Relaxed crystal structures

CoSO4 (Pnma), relaxed in r2SCAN+U:
{"group": "Pnma", "cell": {"a": 8.636, "b": 6.693, "c": 4.746}, "sites": [["Co", "4a", 0, 0, 0], ["S", "4c", 0.1792, 0.25, 0.4783], ["O", "4c", 0.1259, 0.25, 0.776], ["O", "4c", 0.3534, 0.25, 0.462], ["O", "8d", 0.126, 0.0665, 0.3409]]}

Ca3Co2O6 (Cc), relaxed in r2SCAN+U:
{"group": "Cc", "cell": {"a": 9.313, "b": 6.486, "c": 10.277, "beta": 116.69}, "sites": [["Ca", "4a", 0, 0.1182, 0], ["Ca", "4a", 0.1749, 0.1335, 0.3273], ["Ca", "4a", 0.1847, 0.3612, 0.8528], ["Co", "4a", 0.0428, 0.3816, 0.5179], ["Co", "4a", 0.3413, 0.0985, 0.6697], ["O", "4a", 0.0645, 0.4077, 0.1591], ["O", "4a", 0.1239, 0.1384, 0.6671], ["O", "4a", 0.2573, 0.0911, 0.0179], ["O", "4a", 0.259, 0.358, 0.519], ["O", "4a", 0.436, 0.0979, 0.3497], ["O", "4a", 0.4399, 0.3091, 0.8585]]}

Ca3Co2O6 (Fdd2), no spin, relaxed in r2SCAN+U:
{"group": "Fdd2", "cell": {"a": 6.439, "b": 8.846, "c": 17.891}, "sites": [["Co", "8a", 0, 0, 0.585], ["Co", "8a", 0, 0, 0.4161], ["Ca", "8a", 0, 0, 0.9226], ["Ca", "8a", 0, 0, 0.759], ["Ca", "8a", 0, 0, 0.2477], ["O", "16b", 0.6982, -0.0004, -0.002], ["O", "16b", 0.4743, 0.2323, 0.9108], ["O", "16b", 0.4798, 0.7777, 0.092]]}

Co3Sb2O6 (I-43m), relaxed in r2SCAN+U:
{"group": "I-43m", "cell": {"a": 9.089}, "sites": [["Co", "12d", 0.25, 0.5, 0], ["Sb", "8c", 0.2936, 0.2936, 0.2936], ["O", "24g", 0.1515, 0.1515, 0.3798]]}
